Relaxed point defects in NaTl4In5Se10 (I4/m)

Each is one defect in a periodic cell, named by the atoms that it adds and removes. Nearby atoms may have rearranged, and its site needn't be the most stable one. Unless it was free, the lattice is the bulk crystal's, which may come from another functional.

One Se vacancy (In20Na4Se39Tl16, charge +2), relaxed in r2SCAN+rVV10:
79
Lattice="-7.9858 -7.9858 0 7.9858 -7.9858 0 -3.9929 -3.9929 17.1278" pbc="T T T"
Se -1.438 -13.811 0.001
Se -2.468 -9.367 0
Se 5.366 -9.427 0.003
Se 2.381 -6.774 0.004
Se -5.477 -6.684 -0.001
Se 1.287 -2.556 0.002
Tl -4.268 -11.949 1.696
In -3.961 -8.009 1.678
In 3.959 -8.017 1.682
In -0.083 -4.034 1.705
Na -7.88 -8.291 1.759
Na -0.123 -7.808 1.837
Tl -3.981 -4.095 1.758
In -0.705 -12.684 2.145
Se -2.528 -14.602 3.326
Se 1.379 -13.418 3.444
Se -1.315 -10.527 3.371
Se -5.408 -9.347 3.4
Se 2.574 -9.327 3.44
Se -2.547 -6.609 3.376
Se 1.359 -5.42 3.381
Se -1.375 -2.534 3.388
Tl -3.893 -11.897 5.106
In -3.968 -7.961 5.125
In 4.003 -7.97 5.148
In 0.05 -3.923 5.115
Tl 0.08 -15.886 5.188
In 0.137 -11.838 5.174
Tl 0.052 -7.894 5.248
Tl -3.908 -3.923 5.173
Se -1.336 -13.274 6.813
Se -6.52 -10.56 6.841
Se -2.568 -9.356 6.838
Se 5.428 -9.347 6.835
Se -5.327 -6.536 6.846
Se 2.663 -6.51 6.833
Se -1.365 -5.326 6.823
Se 1.5 -10.507 6.913
Tl -3.955 -11.933 8.52
Tl -7.931 -7.952 8.532
In -3.952 -15.925 8.555
In -7.938 -11.944 8.559
In 0.042 -11.929 8.576
In -3.95 -7.952 8.57
Tl 0.039 -7.93 8.606
Tl -3.936 -3.974 8.599
Se -2.495 -14.502 10.221
Se -6.56 -13.347 10.292
Se 1.428 -13.333 10.303
Se -9.318 -10.526 10.279
Se -1.337 -10.499 10.293
Se -5.365 -9.315 10.306
Se 2.655 -9.282 10.318
Se -2.531 -6.564 10.285
Tl -3.941 -11.878 11.873
Tl 4.071 -11.889 11.943
In -3.859 -15.835 11.959
In -0.002 -11.955 11.984
In -7.958 -11.945 12.003
Tl -7.905 -7.915 11.959
In -3.946 -7.915 12.012
Tl 0.095 -7.897 12.02
Se -2.614 -17.413 13.688
Se -1.429 -13.307 13.699
Se -6.534 -10.592 13.75
Se -2.628 -9.405 13.744
Se -5.365 -6.524 13.742
Se -1.41 -5.344 13.731
Se -5.313 -14.525 13.758
Se 1.46 -10.604 13.803
In -4.708 -16.685 14.977
Na -4.098 -11.805 15.268
Tl -7.966 -8.066 15.367
In -4.071 -8.025 15.421
Tl -0.264 -7.927 15.438
Na -3.883 -4.298 15.377
In -7.947 -11.991 15.45
In -0.03 -12.004 15.454
Se -5.408 -9.482 17.124

One Se vacancy (In20Na4Se39Tl16, charge -2), relaxed in r2SCAN+rVV10:
79
Lattice="-7.9858 -7.9858 0 7.9858 -7.9858 0 -3.9929 -3.9929 17.1278" pbc="T T T"
Se -1.387 -13.501 0.012
Se 1.299 -10.542 0.041
Se 1.281 -2.54 0.053
In 3.954 -8.027 1.646
Tl 3.831 -12.112 1.652
Na -0.115 -8.107 1.702
In -4.025 -8.028 1.688
In -0.078 -4.058 1.719
In -0.07 -12.037 1.767
Tl -4.039 -11.944 1.783
Na -7.94 -8.002 1.797
Se 1.388 -13.53 3.266
Se -1.412 -10.487 3.312
Se -2.581 -14.655 3.353
Se -5.44 -9.39 3.405
Se 2.537 -9.375 3.371
Se -2.582 -6.636 3.382
Se 1.337 -5.48 3.394
Se -1.374 -2.572 3.423
Tl -3.569 -12.047 5.139
In -4.01 -8.013 5.106
Tl -0.005 -8.008 5.142
In 3.971 -8.004 5.098
Tl -3.983 -3.992 5.056
In 0.089 -3.941 5.126
Tl -0.051 -15.678 5.196
In 0.568 -11.507 5.226
Se -1.171 -13.143 6.85
Se -6.498 -10.566 6.832
Se 5.324 -9.405 6.846
Se -2.577 -9.342 6.849
Se -5.339 -6.554 6.83
Se 2.624 -6.597 6.843
Se -1.362 -5.338 6.842
Tl -0.063 -15.603 8.528
Tl -3.607 -12.053 8.513
In -7.901 -11.909 8.547
In 0.55 -11.445 8.459
Tl 3.996 -11.971 8.553
In -4.019 -7.995 8.571
Tl -0.009 -7.957 8.594
In 3.968 -8.002 8.587
Se -2.617 -14.627 10.333
Se -6.625 -13.413 10.276
Se -9.389 -10.591 10.257
Se -5.422 -9.379 10.276
Se 2.563 -9.383 10.32
Se -2.607 -6.607 10.293
Se 1.399 -13.457 10.392
Se -1.441 -10.545 10.367
Tl -4.043 -11.943 11.866
In -8.061 -12.04 11.984
In -0.072 -12.039 11.955
Tl 3.882 -12.046 11.958
Tl -7.968 -8.012 11.956
In -4.024 -8.01 12.012
In -4.034 -16.003 12.07
Tl -0.094 -8.102 12.058
Se -1.491 -13.388 13.731
Se -6.589 -10.657 13.681
Se 1.385 -10.651 13.704
Se -1.488 -5.402 13.732
Se -2.668 -17.454 13.78
Se -5.383 -14.552 13.79
Se -2.677 -9.449 13.753
Se -5.369 -6.582 13.766
Na -3.987 -12.038 15.306
Tl -0.04 -15.964 15.388
In -8.011 -12.007 15.398
In -0.04 -12.014 15.402
Na 3.94 -11.978 15.385
In -4.024 -16.008 15.48
In -4.014 -8.015 15.467
Tl 0.011 -8.021 15.494
Se -6.549 -13.343 17.094
Se 1.453 -13.347 17.085
Se -9.492 -10.697 17.097
Se -1.527 -10.678 17.088
Se -5.366 -9.527 17.123

One Se vacancy (In20Na4Se39Tl16, charge +1, atomic moments summing to 0.6 μB), relaxed in r2SCAN+rVV10:
79
Lattice="-7.9858 -7.9858 0 7.9858 -7.9858 0 -3.9929 -3.9929 17.1278" pbc="T T T"
Se -1.415 -13.737 0.014
Se -2.466 -9.372 -0.001
Se 5.37 -9.428 0.001
Se 2.408 -6.769 0.001
Se -5.48 -6.695 -0.001
Se -1.403 -5.492 -0.001
Se 1.298 -2.554 0.004
Tl -4.221 -11.977 1.704
In -3.962 -8.016 1.676
In 3.978 -8.014 1.692
In -0.073 -4.031 1.703
Na -7.907 -8.258 1.755
Na -0.108 -7.837 1.847
Tl -4.005 -4.095 1.753
In -0.725 -12.733 2.229
Se -2.542 -14.622 3.387
Se -1.314 -10.507 3.417
Se 2.539 -9.36 3.388
Se -5.41 -9.347 3.399
Se -2.545 -6.612 3.37
Se 1.359 -5.423 3.382
Se -1.374 -2.537 3.385
Se 1.433 -13.398 3.51
Tl -3.882 -11.907 5.116
In -3.97 -7.959 5.123
In 0.044 -3.929 5.113
Tl 0.068 -15.877 5.196
In 0.154 -11.811 5.186
In 3.971 -8.012 5.154
Tl 0.052 -7.903 5.245
Tl -3.924 -3.932 5.174
Se -1.331 -13.267 6.801
Se -6.526 -10.556 6.828
Se -2.57 -9.348 6.843
Se -1.369 -5.333 6.823
Se 1.508 -10.488 6.936
Se 5.42 -9.374 6.872
Se -5.321 -6.537 6.852
Se 2.634 -6.523 6.855
Tl -3.961 -11.932 8.518
Tl -7.932 -7.957 8.54
In -3.957 -15.925 8.554
In -7.938 -11.942 8.55
In 0.034 -11.926 8.576
In -3.945 -7.946 8.576
Tl 0.043 -7.924 8.617
Tl -3.936 -3.959 8.604
Se -2.485 -14.484 10.19
Se 1.415 -13.352 10.274
Se -6.564 -13.332 10.293
Se -9.317 -10.527 10.268
Se -1.371 -10.512 10.269
Se -5.362 -9.32 10.3
Se 2.658 -9.277 10.328
Se -2.534 -6.56 10.299
In -3.836 -15.808 11.944
Tl -3.95 -11.899 11.877
Tl 4.066 -11.869 11.946
In -0.024 -11.972 11.971
In -7.967 -11.938 12.009
Tl -7.918 -7.92 11.955
In -3.949 -7.925 12.014
Tl 0.109 -7.895 12.017
Se -2.562 -17.382 13.63
Se -5.303 -14.46 13.675
Se -1.445 -13.334 13.719
Se 1.438 -10.608 13.746
Se -2.627 -9.41 13.745
Se -5.36 -6.53 13.746
Se -1.414 -5.346 13.734
Se -6.536 -10.586 13.755
In -4.734 -16.687 14.91
Na -4.094 -11.819 15.254
In -0.014 -12.002 15.437
Tl -7.991 -8.075 15.37
In -4.058 -8.025 15.426
Tl -0.214 -7.951 15.436
Na -3.905 -4.258 15.389
In -7.945 -11.997 15.45

One Se vacancy (In20Na4Se39Tl16, charge -1, atomic moments summing to 0.6 μB), relaxed in r2SCAN+rVV10:
79
Lattice="-7.9858 -7.9858 0 7.9858 -7.9858 0 -3.9929 -3.9929 17.1278" pbc="T T T"
Se -1.37 -13.491 0.027
Se 1.301 -10.533 0.036
Se 1.297 -2.547 0.038
Tl 3.851 -12.074 1.654
Na -0.101 -8.119 1.711
In -4.012 -8.013 1.698
In 3.955 -8.033 1.667
In -0.069 -4.053 1.706
Tl -4.06 -11.976 1.761
In -0.055 -12.019 1.766
Na -7.945 -8.007 1.796
Se -2.563 -14.645 3.345
Se 1.382 -13.442 3.377
Se -1.354 -10.51 3.409
Se -5.438 -9.37 3.409
Se 2.544 -9.375 3.417
Se -2.56 -6.628 3.39
Se 1.35 -5.468 3.39
Se -1.361 -2.563 3.417
Tl -3.697 -12.029 5.125
In -3.996 -8 5.111
In 4.003 -7.982 5.104
Tl -3.917 -3.985 5.057
In 0.102 -3.93 5.12
Tl -0.027 -15.783 5.192
Tl 0.012 -7.959 5.156
In 0.389 -11.651 5.293
Se -1.302 -13.269 6.842
Se -6.492 -10.552 6.838
Se -2.578 -9.352 6.847
Se 5.352 -9.393 6.845
Se -5.337 -6.551 6.832
Se 2.632 -6.58 6.838
Se -1.345 -5.325 6.84
In 0.375 -11.611 8.378
Tl -0.037 -15.72 8.537
Tl -3.738 -12.026 8.525
Tl -3.941 -3.987 8.549
In -3.992 -15.965 8.576
In -7.895 -11.901 8.556
In -4.003 -7.987 8.567
Tl 0.001 -7.922 8.594
Se -2.607 -14.615 10.333
Se -6.619 -13.404 10.283
Se 1.387 -13.391 10.286
Se -9.381 -10.587 10.268
Se -1.388 -10.555 10.275
Se -5.412 -9.369 10.274
Se 2.568 -9.382 10.273
Se -2.595 -6.597 10.289
Tl -4.04 -11.959 11.887
In -0.056 -12.02 11.942
In -4.035 -16.006 12.044
In -8.056 -12.039 11.999
Tl 3.89 -12.023 11.958
Tl -7.983 -8.02 11.967
In -4.014 -7.999 12.008
Tl -0.07 -8.088 12.05
Se -1.477 -13.372 13.706
Se -6.592 -10.651 13.698
Se 1.389 -10.645 13.701
Se -2.664 -9.448 13.736
Se -5.374 -6.572 13.747
Se -1.484 -5.398 13.746
Se -2.672 -17.45 13.761
Se -5.381 -14.555 13.768
Na -3.989 -12.022 15.316
Tl -0.023 -15.968 15.391
In -8.014 -12.004 15.42
In -0.041 -12.009 15.404
Na 3.939 -11.984 15.394
In -4.011 -8.012 15.449
In -4.021 -16.003 15.47
Tl 0.009 -8.016 15.48
Se 1.441 -13.353 17.094
Se -6.543 -13.344 17.117
Se -9.492 -10.679 17.124
Se -1.522 -10.683 17.108
Se -5.366 -9.513 17.114

One In vacancy (In19Na4Se40Tl16, charge -3), relaxed in r2SCAN+rVV10:
79
Lattice="-7.9858 -7.9858 0 7.9858 -7.9858 0 -3.9929 -3.9929 17.1278" pbc="T T T"
Se -2.503 -9.292 -0.001
Se -1.35 -5.474 0.007
Na -0.013 -15.347 1.704
Tl -3.28 -11.993 1.677
Tl 3.267 -11.972 1.685
Na 0.001 -8.575 1.7
In -3.999 -7.987 1.718
In 3.986 -7.989 1.677
In 0.002 -3.993 1.702
Se -2.544 -14.661 3.419
Se -5.423 -9.366 3.419
Se 2.534 -9.307 3.419
Se -2.567 -6.614 3.418
Se 1.362 -5.431 3.416
Se -1.362 -2.56 3.417
Se 1.439 -13.555 3.549
Se -1.442 -10.409 3.538
In -0.002 -11.978 4.926
Tl -4.007 -11.899 4.959
Tl -3.978 -4.088 4.96
Tl -7.908 -7.961 5.122
In -3.991 -7.995 5.135
Tl -0.084 -8.024 5.122
In 0 -3.996 5.116
In 3.992 -7.996 5.16
Se -1.418 -13.35 6.774
Se 1.415 -10.611 6.773
Se -6.567 -10.615 6.869
Se -2.631 -9.381 6.912
Se 5.363 -9.399 6.889
Se -5.346 -6.592 6.907
Se 2.625 -6.586 6.887
Se -1.415 -5.361 6.873
Tl -0.006 -15.935 8.534
Tl -3.945 -12.002 8.464
In -0.002 -11.979 8.463
Tl 3.942 -11.957 8.469
Tl 0.026 -8.016 8.536
In -3.985 -15.97 8.611
In -7.983 -11.978 8.578
In -3.984 -7.979 8.625
Se 1.375 -13.385 10.207
Se -1.374 -10.567 10.206
Se -2.575 -14.604 10.337
Se -6.61 -13.392 10.299
Se -9.356 -10.56 10.297
Se -5.413 -9.358 10.332
Se 2.591 -9.343 10.341
Se -2.562 -6.601 10.338
Tl -4.005 -11.991 11.92
In -0.005 -11.979 11.93
Tl 4.002 -11.949 11.927
In -7.985 -11.975 12.02
In -3.988 -7.983 12.04
In -3.982 -15.965 12.108
Tl -8 -8.004 12.119
Tl 0.036 -7.965 12.115
Se -1.424 -13.324 13.651
Se -6.538 -10.625 13.732
Se 1.412 -10.64 13.655
Se -2.652 -9.448 13.743
Se -5.337 -6.529 13.742
Se -1.446 -5.347 13.727
Se -2.637 -17.408 13.799
Se -5.347 -14.535 13.797
In -7.987 -11.982 15.427
Na -3.865 -12.036 15.405
In -0.007 -11.984 15.411
Na 3.856 -11.937 15.413
In -4.001 -7.993 15.469
In -3.996 -15.973 15.641
Tl -0.007 -15.855 15.561
Tl -0.008 -8.112 15.555
Se -5.431 -17.609 16.943
Se -2.564 -14.34 16.95
Se 1.448 -13.344 17.111
Se -9.484 -10.678 17.122
Se -1.461 -10.622 17.11
Se -2.651 -6.512 17.123

One interstitial Se atom (In20Na4Se41Tl16, charge -2), loosely relaxed in r2SCAN+rVV10:
81
Lattice="-7.9858 -7.9858 0 7.9858 -7.9858 0 -3.9929 -3.9929 17.1278" pbc="T T T"
Se 1.41 -10.613 0.033
Se -1.454 -7.381 0.015
Se 2.632 -6.684 0.009
Se 1.48 -2.418 0.008
Se -5.335 -6.706 0.08
Se -2.292 -9.982 0.509
In -3.804 -8.128 1.631
Tl 3.788 -12.178 1.695
In -0.145 -11.93 1.725
In 4.111 -8.065 1.691
Na -7.726 -7.828 1.669
In 0.094 -3.819 1.729
Tl -4.047 -12.167 1.805
Na 0.403 -8.219 1.928
Se 1.283 -5.48 3.343
Se -2.509 -14.639 3.423
Se 1.326 -13.448 3.38
Se -5.452 -9.402 3.357
Se 2.63 -9.391 3.405
Se -2.583 -6.678 3.48
Se -1.357 -2.534 3.454
Se -1.305 -10.599 3.635
Tl -3.982 -11.961 5.135
Tl -7.987 -8.061 5.124
In -4.084 -8.03 5.088
In 3.988 -7.974 5.125
Tl -3.966 -4.078 5.082
In -0.015 -4.043 5.117
In 0.077 -12.086 5.221
Tl -0.106 -8.05 5.272
Se -6.592 -10.628 6.822
Se -2.667 -9.446 6.799
Se 5.341 -9.394 6.846
Se -5.431 -6.585 6.8
Se 2.593 -6.567 6.824
Se -1.446 -5.379 6.841
Se -1.445 -13.391 6.917
Se 1.424 -10.611 6.92
Tl -0.052 -15.926 8.523
In -4.039 -8.014 8.496
Tl -4.036 -12.023 8.61
Tl 3.928 -11.967 8.591
In -0.066 -11.947 8.597
In 3.972 -7.971 8.561
In -0.057 -3.957 8.556
Tl 0.005 -7.96 8.651
Se -9.471 -10.496 10.177
Se -5.468 -9.347 10.223
Se -2.649 -6.626 10.185
Se -2.644 -14.55 10.279
Se 1.31 -13.369 10.287
Se -6.71 -13.345 10.3
Se -1.442 -10.532 10.297
Se 2.51 -9.301 10.256
Tl 3.905 -11.99 11.929
In -4.065 -7.957 11.946
Tl -0.031 -15.96 11.961
In -4.074 -15.922 12.001
In -8.187 -11.9 11.994
In -0.022 -11.903 12.014
Tl -4.242 -11.848 11.978
Tl -0.179 -7.862 12.127
Se -1.782 -5.381 13.397
Se -6.641 -10.445 13.451
Se -5.406 -6.482 13.639
Se -2.695 -17.386 13.704
Se 1.448 -10.524 13.682
Se -2.683 -9.389 13.699
Se -5.35 -14.442 13.761
Se -1.331 -13.333 13.76
In -7.65 -12.351 15.348
Na -3.459 -12.108 15.291
Tl -8.111 -8.186 15.336
In -3.837 -7.713 15.305
In 0.178 -11.963 15.431
Na -3.527 -3.852 15.381
In -4.032 -15.966 15.453
Tl 0.113 -7.712 15.496
Se -5.447 -8.889 17.031
Se -5.283 -17.546 17.125
Se 1.61 -13.326 17.122

One interstitial Se atom (In20Na4Se41Tl16, charge -1, atomic moments summing to 0.6 μB), relaxed in r2SCAN+rVV10:
81
Lattice="-7.9858 -7.9858 0 7.9858 -7.9858 0 -3.9929 -3.9929 17.1278" pbc="T T T"
Se 1.375 -10.577 0.001
Se 5.587 -9.354 0.003
Se -5.364 -6.674 0.003
Se -2.684 -9.848 0.091
In -0.036 -12.019 1.687
In -3.884 -8.085 1.676
In 4.106 -8.049 1.694
Na -7.795 -7.865 1.709
Tl -3.994 -12.128 1.777
Tl 3.843 -12.082 1.753
In 0.165 -3.757 1.784
Na 0.385 -8.172 1.896
Se -2.51 -14.636 3.425
Se 1.332 -13.444 3.411
Se -1.37 -10.55 3.37
Se -5.479 -9.376 3.382
Se 2.615 -9.38 3.394
Se 1.293 -5.472 3.375
Se -2.619 -6.649 3.481
Se -1.369 -2.518 3.473
Tl -4.034 -11.962 5.117
In -0.04 -11.983 5.127
Tl -8.014 -8.045 5.149
In -4.092 -8.009 5.128
In 3.988 -7.982 5.126
Tl -4 -4.047 5.129
In -0.045 -4.042 5.14
Tl -0.12 -8.01 5.218
Se -6.59 -10.636 6.833
Se 1.388 -10.595 6.844
Se -2.656 -9.436 6.806
Se 5.348 -9.411 6.844
Se 2.589 -6.58 6.826
Se -1.446 -13.361 6.868
Se -5.42 -6.577 6.859
Se -1.441 -5.408 6.871
Tl -0.034 -15.947 8.512
Tl -4.001 -12.032 8.587
In -0.029 -11.963 8.563
Tl 3.948 -11.985 8.574
In -4.021 -8.022 8.551
Tl 0.005 -8.005 8.603
In 3.964 -8 8.56
In -0.019 -3.999 8.569
Se -9.429 -10.557 10.233
Se -2.622 -14.577 10.269
Se -6.664 -13.392 10.316
Se 1.358 -13.376 10.273
Se -1.419 -10.558 10.283
Se -5.453 -9.383 10.286
Se 2.54 -9.361 10.282
Se -2.609 -6.628 10.273
Tl -0.038 -15.987 11.945
In -4.04 -15.95 11.999
In -8.102 -11.954 12.002
Tl -4.149 -11.925 11.97
In 0 -11.934 11.988
In -4.04 -8.003 11.983
Tl -4.012 -4.017 11.965
Tl -0.093 -7.919 12.052
Se -6.605 -10.53 13.565
Se -5.363 -6.474 13.646
Se -2.66 -17.394 13.721
Se -5.366 -14.491 13.743
Se -1.351 -13.344 13.728
Se 1.489 -10.593 13.676
Se -2.688 -9.422 13.757
Se -1.455 -5.366 13.75
Tl -0.121 -16.004 15.336
Na -3.48 -12.113 15.317
In -3.843 -7.72 15.336
In -4.04 -15.972 15.429
In -7.744 -12.04 15.449
In 0.16 -12.007 15.421
Tl 0.005 -8.085 15.391
Na -3.698 -3.852 15.391
Se -5.304 -17.535 17.109
Se -5.484 -11.216 17.115
Se -1.366 -10.678 17.122
Se -5.461 -8.795 17.115
Se -2.502 -6.4 17.121

One interstitial Na atom (In20Na5Se40Tl16, charge +1), relaxed in r2SCAN+rVV10:
81
Lattice="-7.9858 -7.9858 0 7.9858 -7.9858 0 -3.9929 -3.9929 17.1278" pbc="T T T"
Se -1.348 -13.475 0.034
Se 1.362 -10.556 0.027
Se -2.565 -9.347 0.028
Se 5.467 -9.334 0.032
Se -5.475 -6.635 0.033
Se 2.567 -6.612 0.037
Se -1.37 -5.408 0.034
Se 1.35 -2.496 0.033
Na 0.007 -7.973 0.106
Tl -4.005 -11.981 1.707
In -0.01 -11.997 1.731
Tl 3.985 -11.984 1.729
In -4.009 -7.974 1.733
In 4.002 -8.001 1.735
In 0.002 -3.958 1.733
Na 0 -15.953 1.773
Na 0.012 -7.982 3.025
Se -2.557 -14.604 3.432
Se 1.355 -13.445 3.423
Se -1.374 -10.562 3.443
Se -5.452 -9.357 3.418
Se 2.565 -9.36 3.443
Se 1.357 -5.406 3.442
Se -1.374 -2.531 3.428
Se -2.575 -6.63 3.454
Tl -4.002 -11.983 4.979
In 0.007 -12.002 5.148
Tl 3.978 -11.985 5.128
Tl -7.999 -7.999 5.197
In -4.028 -8 5.152
In 4.004 -7.991 5.154
In -0.038 -3.986 5.152
Tl -0.054 -8.018 5.887
Se -1.434 -13.367 6.868
Se -6.587 -10.603 6.871
Se 1.427 -10.647 6.886
Se -2.677 -9.425 6.899
Se 5.363 -9.419 6.872
Se -5.388 -6.568 6.868
Se 2.628 -6.58 6.889
Se -1.453 -5.338 6.892
Tl -4.032 -12.009 8.278
Tl -0.016 -15.97 8.576
In -0.008 -12.015 8.594
Tl 3.972 -11.993 8.617
In -8.013 -11.948 8.602
In -4.027 -7.965 8.604
In 3.988 -8.026 8.599
Tl -0.001 -7.967 8.992
Se -2.574 -14.629 10.307
Se -6.648 -13.392 10.312
Se 1.364 -13.409 10.325
Se -9.389 -10.554 10.327
Se -1.358 -10.562 10.306
Se 2.56 -9.376 10.326
Se -5.45 -9.344 10.312
Se -2.598 -6.612 10.33
Tl -3.976 -11.976 11.409
In -3.989 -15.994 12.042
In -8.024 -11.98 12.045
In 0.013 -11.974 12.045
Tl 3.981 -11.987 11.998
In -4.034 -7.988 12.047
Tl -0.022 -15.98 12.053
Tl -0.035 -8.001 12.283
Se -6.57 -10.608 13.741
Se -2.637 -17.439 13.763
Se -5.367 -14.563 13.753
Se -1.436 -13.339 13.752
Se 1.441 -10.608 13.767
Se -2.644 -9.417 13.753
Se -5.364 -6.529 13.771
Se -1.454 -5.36 13.775
Na -4.022 -11.991 14.305
Tl 0.012 -15.951 15.445
Na -3.976 -4.006 15.422
In -3.999 -16.003 15.459
In -8 -11.956 15.459
In 0.007 -11.989 15.461
In -3.982 -7.96 15.464
Tl 0.028 -7.974 15.552

One interstitial Tl atom (In20Na4Se40Tl17, charge +3), relaxed in r2SCAN+rVV10:
81
Lattice="-7.9858 -7.9858 0 7.9858 -7.9858 0 -3.9929 -3.9929 17.1278" pbc="T T T"
Se -1.332 -13.512 0.017
Se 1.349 -10.534 0.011
Se -2.491 -9.356 0.032
Se 5.47 -9.346 0.015
Se -5.444 -6.66 0.009
Se 2.501 -6.663 0.003
Se 1.343 -2.499 0.035
Tl -3.955 -4.009 0.392
Tl -3.986 -12.028 1.714
In -0.028 -11.996 1.699
In -4.013 -8.059 1.708
Na -8.036 -8.047 1.736
In 3.976 -7.987 1.698
In 0.035 -4.027 1.703
Na -0.034 -8.019 1.75
Tl 3.952 -12.015 3.226
Se -2.541 -14.642 3.395
Se 1.329 -13.46 3.407
Se -1.358 -10.532 3.398
Se -5.477 -9.383 3.408
Se 2.533 -9.358 3.405
Se -2.576 -6.671 3.409
Se 1.337 -5.506 3.404
Se -1.358 -2.586 3.401
Tl -4.012 -12.001 5.09
In -0.027 -11.979 5.128
Tl -8.012 -8.031 5.063
In -4.027 -8.047 5.135
In 3.99 -7.98 5.127
In -0.005 -4.058 5.125
Tl -0.02 -8.027 5.256
Tl -4.005 -4.022 6.075
Se -1.433 -13.374 6.832
Se -6.589 -10.629 6.821
Se 2.606 -6.588 6.844
Se 1.416 -10.629 6.865
Se -2.631 -9.43 6.855
Se 5.344 -9.429 6.858
Se -5.368 -6.587 6.865
Se -1.443 -5.387 6.883
Tl -0.011 -15.979 8.302
Tl -4.013 -11.99 8.548
In -7.98 -11.962 8.585
In -0.041 -12.015 8.579
In -3.954 -7.992 8.593
Tl -0.006 -7.999 8.632
In 3.947 -7.999 8.584
Tl -3.982 -3.984 9.165
Se -2.58 -14.596 10.264
Se -6.636 -13.401 10.301
Se 1.362 -13.397 10.302
Se -9.368 -10.554 10.303
Se -1.382 -10.559 10.286
Se -5.42 -9.37 10.273
Se 2.559 -9.351 10.335
Se -2.567 -6.63 10.335
Tl -0.001 -15.956 11.547
Tl -4.01 -11.982 11.91
In -3.988 -15.938 12.024
In -8.016 -11.997 12.029
In 0.004 -11.946 12.019
In -4.002 -8.038 12.028
Tl -0.01 -7.975 12.108
Tl -4.017 -4.018 12.292
Se -2.635 -17.425 13.737
Se -1.433 -13.345 13.733
Se -6.533 -10.624 13.725
Se -5.354 -6.554 13.743
Se -5.337 -14.513 13.762
Se 1.452 -10.612 13.758
Se -2.64 -9.45 13.764
Se -1.447 -5.355 13.785
Tl -7.996 -8.019 14.598
Na -3.915 -11.98 15.328
In -4.02 -16.001 15.446
In -0.002 -11.981 15.437
In -3.962 -7.964 15.447
In -7.922 -12.006 15.45
Tl 0.009 -7.994 15.478
Na -3.87 -3.948 15.554
Se -5.328 -9.475 17.125

One interstitial Tl atom (In20Na4Se40Tl17, charge +1), loosely relaxed in r2SCAN+rVV10:
81
Lattice="-7.9858 -7.9858 0 7.9858 -7.9858 0 -3.9929 -3.9929 17.1278" pbc="T T T"
Se -1.356 -13.461 0.063
Se 1.366 -10.559 0.065
Se -2.539 -9.293 0.056
Se 5.48 -9.338 0.074
Se -5.499 -6.626 0.06
Se 2.639 -6.567 0.077
Se -1.356 -5.408 0.068
Se 1.353 -2.481 0.06
Tl -3.982 -11.93 1.609
Na -0.02 -15.959 1.787
In -0.013 -11.999 1.762
Tl 3.971 -11.968 1.768
In -4.031 -7.953 1.758
In 4.009 -8.005 1.779
In 0.012 -3.947 1.76
Tl -0.15 -7.982 2.504
Se -5.456 -9.369 3.44
Se -2.536 -14.601 3.465
Se 1.366 -13.435 3.453
Se -1.428 -10.652 3.511
Se 2.625 -9.394 3.507
Se -2.687 -6.558 3.524
Se 1.395 -5.347 3.492
Se -1.381 -2.537 3.46
Tl -4.018 -12.021 4.908
In 0.014 -12.043 5.201
Tl 3.967 -11.979 5.203
Tl -7.999 -8.003 5.22
In -4.075 -8.013 5.201
In 4.065 -8.01 5.19
In -0.041 -3.971 5.188
Tl 0.054 -8.013 5.615
Se -1.419 -13.389 6.927
Se -6.6 -10.592 6.913
Se 1.401 -10.621 6.908
Se -2.637 -9.384 6.909
Se 5.392 -9.434 6.924
Se -5.413 -6.578 6.924
Se 2.625 -6.619 6.895
Se -1.426 -5.388 6.899
Tl -4.032 -11.968 8.136
In -0.002 -12.006 8.636
In 3.973 -8.053 8.627
Tl -7.992 -7.996 8.618
In -4.012 -7.967 8.637
In -0.04 -3.987 8.623
Tl -4.01 -4.019 8.65
Tl -0.032 -7.964 8.831
Se -2.57 -14.673 10.328
Se -6.672 -13.421 10.331
Se -9.397 -10.577 10.347
Se -1.351 -10.542 10.331
Se 2.544 -9.395 10.348
Se -5.451 -9.344 10.332
Se 1.356 -13.403 10.371
Se -2.597 -6.617 10.371
Tl -3.958 -12.025 11.197
Tl -4.019 -4.018 12.031
In -3.999 -16.023 12.065
Tl -0.035 -15.979 12.095
In -8.036 -11.999 12.066
In -0.006 -11.968 12.085
In -4.037 -8.006 12.08
Tl -0.039 -8.007 12.175
Se -2.636 -17.442 13.795
Se -5.376 -14.584 13.774
Se -1.452 -13.31 13.815
Se -6.619 -10.585 13.758
Se 1.454 -10.605 13.786
Se -2.651 -9.424 13.8
Se -5.371 -6.535 13.795
Se -1.462 -5.369 13.812
Na -4.122 -11.98 14.004
Na -3.956 -3.981 15.447
In -3.991 -15.998 15.491
Tl 0.009 -15.939 15.498
In -8.017 -11.951 15.49
In 0.042 -11.971 15.501
Tl 0.031 -7.965 15.459
In -3.988 -7.949 15.498
Na -3.822 -11.912 16.811
